Relaxed crystal structures

Sr3As14 (P21/c), relaxed in r2SCAN+rVV10:
{"group": "P2_1/n", "cell": {"a": 6.688, "b": 13.42, "c": 9.866, "beta": 90.36}, "sites": [["Sr", "2a", 0, 0, 0], ["Sr", "4e", 0.1805, 0.1626, 0.3797], ["As", "4e", 0.3802, 0.2777, 0.6294], ["As", "4e", 0.3296, 0.1812, 0.9769], ["As", "4e", 1.0751, 0.0502, 0.6736], ["As", "4e", 0.1217, 0.2138, 0.7782], ["As", "4e", 0.6149, 0.1416, 0.637], ["As", "4e", 0.5757, 0.0772, 0.8757], ["As", "4e", 0.4138, -0.0099, 0.6859]]}

Sr3As8P6 (P21/c), relaxed in r2SCAN+rVV10:
{"group": "P2_1/n", "cell": {"a": 6.53, "b": 13.107, "c": 9.845, "beta": 90.32}, "sites": [["Sr", "2a", 0, 0, 0], ["Sr", "4e", 0.164, 0.1591, 0.3901], ["P", "4e", 0.3764, 0.2763, 0.6321], ["P", "4e", 0.3221, 0.1796, 0.9652], ["P", "4e", 0.0781, 0.0508, 0.6807], ["As", "4e", 0.1221, 0.2136, 0.7739], ["As", "4e", 0.6106, 0.1468, 0.6363], ["As", "4e", 0.5684, 0.0794, 0.876], ["As", "4e", 0.4054, 0.9903, 0.6839]]}

Sr3As12P2 (P21/c), relaxed in r2SCAN+rVV10:
{"group": "P2_1/n", "cell": {"a": 6.654, "b": 13.297, "c": 9.858, "beta": 90.91}, "sites": [["Sr", "2a", 0, 0, 0], ["Sr", "4e", 0.1837, 0.1611, 0.3808], ["As", "4e", 0.3785, 0.2778, 0.6337], ["As", "4e", 0.3291, 0.1832, 0.9801], ["As", "4e", 1.0664, 0.0535, 0.6736], ["As", "4e", 0.1164, 0.2168, 0.7822], ["P", "4e", 0.5966, 0.1453, 0.6469], ["As", "4e", 0.5739, 0.0802, 0.8732], ["As", "4e", 0.4095, -0.0042, 0.6789]]}

Sr3As10P4 (P21/c), relaxed in r2SCAN+rVV10:
{"group": "P2_1/n", "cell": {"a": 6.597, "b": 13.317, "c": 9.802, "beta": 90.99}, "sites": [["Sr", "2a", 0, 0, 0], ["Sr", "4e", 0.1891, 0.1599, 0.3849], ["As", "4e", 0.3913, 0.2765, 0.6348], ["As", "4e", 0.3482, 0.1767, 0.9804], ["As", "4e", 0.0798, 0.052, 0.6755], ["As", "4e", 0.1286, 0.2153, 0.7849], ["P", "4e", 0.614, 0.1455, 0.6548], ["P", "4e", 0.5813, 0.0837, 0.8682], ["As", "4e", 0.4262, 0.9956, 0.6874]]}

Sr3As10P4 (P21/c), relaxed in r2SCAN+rVV10:
{"group": "P2_1/n", "cell": {"a": 6.554, "b": 13.236, "c": 9.944, "beta": 89.85}, "sites": [["Sr", "2a", 0, 0, 0], ["Sr", "4e", 0.155, 0.1563, 0.3929], ["As", "4e", 0.3804, 0.2779, 0.6273], ["P", "4e", 0.3223, 0.1775, 0.9629], ["P", "4e", 0.0844, 0.0482, 0.683], ["As", "4e", 0.1195, 0.2095, 0.7761], ["As", "4e", 0.621, 0.1418, 0.6366], ["As", "4e", 0.5717, 0.0793, 0.8746], ["As", "4e", 0.4115, 0.989, 0.6862]]}

Sr3As10P4 (P21/c), relaxed in r2SCAN+rVV10:
{"group": "P2_1/n", "cell": {"a": 6.634, "b": 13.131, "c": 9.807, "beta": 91.07}, "sites": [["Sr", "2a", 0, 0, 0], ["Sr", "4e", 0.1705, 0.1567, 0.3863], ["P", "4e", 0.3733, 0.2758, 0.6317], ["As", "4e", 0.3261, 0.1842, 0.9761], ["P", "4e", 0.0765, 0.0522, 0.6808], ["As", "4e", 0.1195, 0.2153, 0.7711], ["As", "4e", 0.6024, 0.1454, 0.6371], ["As", "4e", 0.5716, 0.0773, 0.8762], ["As", "4e", 0.3983, 0.9904, 0.6854]]}

BaSr2As14 (P21/c), relaxed in r2SCAN+rVV10:
{"group": "P2_1/n", "cell": {"a": 6.739, "b": 13.522, "c": 9.925, "beta": 90.58}, "sites": [["Ba", "2a", 0, 0, 0], ["Sr", "4e", 0.182, 0.1639, 0.3732], ["As", "4e", 0.3739, 0.2759, 0.6266], ["As", "4e", 0.3248, 0.1883, 0.9715], ["As", "4e", 1.0652, 0.0541, 0.6628], ["As", "4e", 0.1148, 0.215, 0.7726], ["As", "4e", 0.6042, 0.1397, 0.6372], ["As", "4e", 0.5572, 0.0772, 0.8749], ["As", "4e", 0.3991, -0.0088, 0.6838]]}

Sr3As11P3 (P21), relaxed in r2SCAN+rVV10:
{"group": "P2_1", "cell": {"a": 6.647, "b": 13.188, "c": 9.849, "beta": 90.88}, "sites": [["Sr", "2a", 0.7546, 0, 0.7462], ["Sr", "2a", 0.9233, 0.1606, 0.1376], ["Sr", "2a", 0.5881, 0.8505, 0.363], ["P", "2a", 0.1252, 0.2788, 0.3819], ["As", "2a", 0.0747, 0.1874, 0.7252], ["P", "2a", 0.8311, 0.0564, 0.4303], ["As", "2a", 0.8711, 0.2189, 0.5206], ["As", "2a", 0.3559, 0.1497, 0.3882], ["As", "2a", 0.3238, 0.0822, 0.6262], ["As", "2a", 0.1526, 0.995, 0.436], ["As", "2a", 0.3743, 0.7255, 0.1234], ["As", "2a", 0.4232, 0.8204, 0.7752], ["P", "2a", 0.6729, 0.9542, 0.0665], ["As", "2a", 0.6355, 0.7921, 0.9766], ["As", "2a", 0.1412, 0.8645, 0.1138], ["As", "2a", 0.1785, 0.9277, 0.8744], ["As", "2a", 0.3514, 0.0157, 0.0624]]}

Sr3As11P3 (P1), relaxed in r2SCAN+rVV10:
{"group": "P1", "cell": {"a": 6.631, "b": 7.413, "c": 9.178, "alpha": 90.12, "beta": 93.64, "gamma": 85.83}, "sites": [["Sr", "1a", 0, 0, 0], ["Sr", "1a", 0.1926, 0.2815, 0.3906], ["Sr", "1a", 0.8051, 0.7232, 0.6173], ["P", "1a", 0.2525, 0.533, 0.6613], ["As", "1a", 0.2711, 0.3405, 1.0281], ["P", "1a", 0.0717, 0.1005, 0.6828], ["As", "1a", 0.0531, 0.3795, 0.8062], ["As", "1a", 0.5407, 0.3491, 0.6713], ["As", "1a", 0.5486, 0.1993, 0.9108], ["As", "1a", 0.4129, 1.03, 0.6966], ["P", "1a", 0.7417, 0.471, 0.3451], ["As", "1a", 0.726, 0.6598, -0.0245], ["As", "1a", 0.9359, 0.9066, 0.327], ["As", "1a", 0.9434, 0.6153, 0.196], ["As", "1a", 0.4546, 0.6569, 0.3333], ["As", "1a", 0.4488, 0.8027, 0.0926], ["As", "1a", 0.5771, -0.0237, 0.3062]]}
